Relaxed surfaces of Nb4P5Si3 (P-42m)

Miller indices refer to the conventional cell with roughly a = 4.9 Å, c = 7.7 Å. A slab's termination, or an adsorbate's site, needn't be the most stable one. Unless it was free, the lattice is the bulk crystal's, which may come from another functional.

A (001) slab (8 Nb, 10 P and 6 Si atoms), relaxed in RPBE:
24
Lattice="4.878 0 0 0 4.878 0 0 0 28.6505" pbc="T T F"
P 1.238 1.238 7.459
P 3.64 3.64 7.459
Nb 3.669 1.209 8.43
Nb 1.209 3.669 8.43
P 0 0 10.433
Si 2.439 0 10.433
Si 0 2.439 10.433
Si 2.439 2.439 10.435
Nb 1.208 1.208 12.479
Nb 3.671 3.671 12.479
P 3.649 1.229 13.508
P 1.229 3.649 13.508
P 1.229 1.229 15.143
P 3.649 3.649 15.143
Nb 3.671 1.208 16.171
Nb 1.208 3.671 16.171
P 0 0 18.217
Si 2.439 0 18.217
Si 0 2.439 18.217
Si 2.439 2.439 18.215
Nb 1.209 1.209 20.22
Nb 3.669 3.669 20.22
P 3.64 1.238 21.192
P 1.238 3.64 21.192

A (001) slab with H added as an adsorbate (1 H, 16 Nb, 20 P and 12 Si atoms), relaxed in RPBE with the first 24 atoms held:
49
Lattice="4.878 4.878 0 -4.878 4.878 0 0 0 28.6505" pbc="T T F"
P 1.238 1.238 6.209
P -1.238 3.64 6.209
P 3.64 3.64 6.209
P 1.238 6.116 6.209
Nb -1.209 1.209 7.18
Nb -3.669 3.669 7.18
Nb 1.209 3.669 7.18
Nb -1.209 6.087 7.18
P 0 0 9.183
Si -2.439 2.439 9.185
Si 0 2.439 9.183
Si 2.439 2.439 9.185
Si -2.439 4.878 9.183
P 0 4.878 9.183
Si 2.439 4.878 9.183
Si 0 7.317 9.183
Nb 1.208 1.208 11.229
Nb -1.208 3.671 11.229
Nb 3.671 3.671 11.229
Nb 1.208 6.086 11.229
P -1.229 1.229 12.258
P -3.649 3.649 12.258
P 1.229 3.649 12.258
P -1.229 6.107 12.258
P 1.226 1.23 13.89
P -1.229 3.648 13.889
P 3.644 3.647 13.89
P 1.226 6.103 13.889
Nb 1.205 3.669 14.919
Nb -1.211 6.084 14.915
Nb 3.667 6.084 14.915
Nb 1.204 8.547 14.922
Si -0.006 2.433 16.966
Si -2.437 4.877 16.958
P -0.005 4.876 16.974
Si 2.438 4.878 16.966
P 4.87 4.88 16.959
Si -2.441 7.313 16.966
Si -0.004 7.309 16.959
Si 2.438 7.312 16.959
Nb -1.247 3.658 18.965
Nb -3.668 6.049 18.963
Nb 1.214 6.118 18.965
Nb -1.179 8.54 18.963
P 1.231 3.639 19.914
P -1.241 6.113 19.997
P 3.643 6.108 20.006
P 1.233 8.516 19.96
H 1.225 3.643 21.341
